Relaxed surfaces of In2GaAlAs4 (R3m)

Miller indices refer to the conventional cell with roughly a = 4.1 Å, c = 40.8 Å. A slab's termination, or an adsorbate's site, needn't be the most stable one. Unless it was free, the lattice is the bulk crystal's, which may come from another functional.

A (11-20) slab (5 Al, 20 As, 5 Ga and 10 In atoms), relaxed in r2SCAN+rVV10:
40
Lattice="7.1813 0 0 2.3938 13.6033 0 0 0 22.6323" pbc="T T F"
As 7.08 2.698 6.72
As 7.078 12.61 6.765
As 2.39 6.323 7.108
As 4.773 9.455 7.127
In 6.906 0.181 7.432
In 2.135 3.755 7.512
Al 6.94 10.39 7.726
Ga 4.562 7.16 7.812
In 6.132 3.463 9.086
In 6.096 13.49 9.07
As 3.702 2.519 9.163
Al 3.69 10.156 9.226
As 3.646 12.61 9.176
As 6.138 6.104 9.321
Ga 1.323 6.92 9.259
As 8.492 9.391 9.318
As 7.251 2.582 11.316
In 2.533 3.47 11.316
As 2.498 6.134 11.316
Ga 4.88 6.919 11.316
As 4.856 9.412 11.316
Al 7.25 10.177 11.316
As 7.208 12.632 11.316
In 2.48 13.559 11.316
As 6.138 6.104 13.311
As 8.492 9.391 13.314
Ga 1.323 6.92 13.373
Al 3.69 10.156 13.406
As 3.702 2.519 13.469
In 6.132 3.463 13.546
As 3.646 12.61 13.457
In 6.096 13.49 13.562
Ga 4.562 7.16 14.821
Al 6.94 10.39 14.906
In 2.135 3.755 15.12
In 6.906 0.181 15.201
As 2.39 6.323 15.524
As 4.773 9.455 15.506
As 7.08 2.698 15.912
As 7.078 12.61 15.868

A (1 0 -1 16) slab (5 Al, 20 As, 5 Ga and 10 In atoms), relaxed in r2SCAN+rVV10 with the first 8 atoms held:
40
Lattice="4.1461 0 0 0 23.49 0 0 0 22.9794" pbc="T T F"
As 0 1.726 11.329
Ga 2.073 3.144 11.399
In 2.073 20.765 11.395
As 0 7.495 11.474
In 2.073 14.784 11.548
As 0 19.224 11.497
Al 2.073 8.902 11.56
As 0 13.242 11.651
As 0 12.919 6.957
As 0 7.009 7.116
As 0 19.407 7.113
As 0 1.712 7.219
In 2.073 14.281 7.649
In 2.073 8.372 7.787
Ga 2.073 20.533 7.817
Al 2.073 2.834 7.906
Ga 0 0.338 9.264
As 2.073 16.244 9.346
In 0 17.84 9.25
As 2.073 22.434 9.312
Al 0 6.06 9.401
In 0 11.851 9.39
As 2.073 4.685 9.472
As 2.073 10.274 9.541
As 2.073 4.645 13.366
Ga 0 6.031 13.455
As 2.073 22.282 13.542
In 0 0.372 13.627
As 2.073 10.38 13.554
Al 0 11.78 13.662
As 2.073 16.261 13.74
In 0 17.858 13.809
Ga 2.073 8.422 15.007
Al 2.073 14.264 15.099
In 2.073 2.855 15.25
In 2.073 20.438 15.355
As 0 7.245 15.617
As 0 13.114 15.722
As 0 1.538 16.022
As 0 19.117 16.14

A (11-23) slab (10 Al, 40 As, 10 Ga and 20 In atoms), relaxed in r2SCAN+rVV10 with the first 30 atoms held:
80
Lattice="13.8123 0 0 1.2446 14.3086 0 0 0 24.587" pbc="T T F"
As 11.82 2.576 10.581
As 12.442 9.73 10.581
In 12.574 0.108 10.728
In 13.197 7.262 10.728
As 1.958 7.038 11.122
As 2.58 14.192 11.122
In 2.711 4.57 11.269
In 3.333 11.724 11.269
As 5.303 4.344 11.665
As 5.925 11.499 11.665
Ga 5.848 1.894 11.78
Ga 6.47 9.048 11.78
As 8.269 1.684 12.151
As 8.891 8.838 12.151
Al 9.417 6.389 12.263
Al 10.039 13.544 12.263
As 11.82 6.18 12.63
As 12.442 13.335 12.63
In 12.574 3.712 12.778
In 13.197 10.866 12.778
As 1.335 3.488 13.171
As 1.958 10.642 13.171
In 2.089 1.02 13.318
In 2.711 8.174 13.318
As 4.68 0.794 13.715
As 5.303 7.949 13.715
Ga 5.848 5.498 13.83
Ga 6.47 12.653 13.83
As 8.269 5.288 14.2
As 8.891 12.442 14.2
As 6.686 11.633 7.55
As 5.5 4.221 7.717
In 4.289 12.759 7.88
As 8.938 1.771 8.025
As 9.557 8.901 8.029
As 13.193 13.601 8.228
As 12.586 6.362 8.292
Ga 7.214 9.412 8.345
Ga 6.599 2.245 8.381
As 2.235 3.657 8.742
Al 10.247 6.682 8.802
As 2.583 10.8 8.789
Al 10.851 13.888 8.791
In 13.444 4 9.043
In 13.808 11.255 9.021
In 2.642 1.096 9.129
In 3.405 8.486 9.544
Ga 6.396 5.293 9.644
As 5.236 0.701 9.725
As 5.902 7.83 9.664
Ga 7.116 12.61 9.766
Al 9.409 2.779 10.213
As 8.838 5.221 10.163
Al 10.023 9.921 10.208
As 9.531 12.365 10.177
Al 8.84 2.82 14.324
Al 9.386 9.994 14.312
As 11.776 9.757 14.653
As 11.27 2.599 14.775
In 11.92 0.035 14.941
In 12.573 7.297 14.912
As 1.998 13.908 15.233
Ga 5.642 2.29 15.377
Ga 6.254 9.445 15.376
In 2.216 4.723 15.461
As 1.347 7.457 15.484
In 2.885 11.243 15.559
As 4.841 4.53 15.891
Al 9.199 6.791 15.862
As 5.457 11.656 15.89
Al 9.897 13.853 15.913
As 7.819 1.816 16.339
As 8.391 9.022 16.346
In 13.038 11.004 16.531
In 12.165 4.219 16.595
In 0.788 1.591 16.752
As 11.238 6.539 17.127
As 1.418 9.522 17.054
As 11.994 13.386 17.118
As 0.764 3.898 17.664

A (11-26) slab (6 Al, 24 As, 6 Ga and 12 In atoms), relaxed in r2SCAN+rVV10 with the first 18 atoms held:
48
Lattice="7.1813 0 0 2.3938 14.2211 0 0 0 26.1229" pbc="T T F"
As 3.591 9.062 11.021
As 2.394 2.33 11.136
In 5.984 9.997 11.306
Ga 4.788 3.06 11.359
As 4.788 5.412 12.076
As 5.984 12.496 12.067
Al 7.181 6.124 12.293
In 8.378 13.429 12.352
As 7.181 8.458 13.004
As 5.984 1.725 13.119
Ga 1.197 2.456 13.342
In 2.394 9.392 13.289
As 1.197 4.808 14.059
As 2.394 11.892 14.05
Al 3.591 5.52 14.276
In 4.788 12.825 14.335
As 3.591 7.854 14.987
As 2.394 1.121 15.102
As 2.612 2.907 7.362
As 3.152 0.354 7.711
In 5.102 11.473 7.773
Ga 4.5 4.181 8.146
As 4.612 6.588 8.062
In 5.53 0.375 8.739
Al 6.755 7.319 8.925
As 7.088 9.715 8.853
In 2.521 10.405 8.934
As 6.157 2.851 9.272
Ga 1.34 3.603 9.362
As 2.319 12.962 9.989
As 1.231 5.964 10.111
Al 3.616 6.733 10.325
In 4.719 14.071 10.251
Ga 4.824 1.756 15.316
In 6.074 8.58 15.364
As 4.901 4.142 15.863
As 6.212 11.239 15.951
Al 7.212 5.006 16.285
In 8.612 12.349 16.494
Ga 0.893 1.77 16.903
As 5.93 0.656 17.24
As 6.839 7.172 17.424
In 2.437 8.02 17.429
Al 3.468 4.83 17.675
In 4.412 10.959 17.672
As 1.251 3.817 18.11
As 2.109 10.567 18.452
As 4.484 6.785 18.751
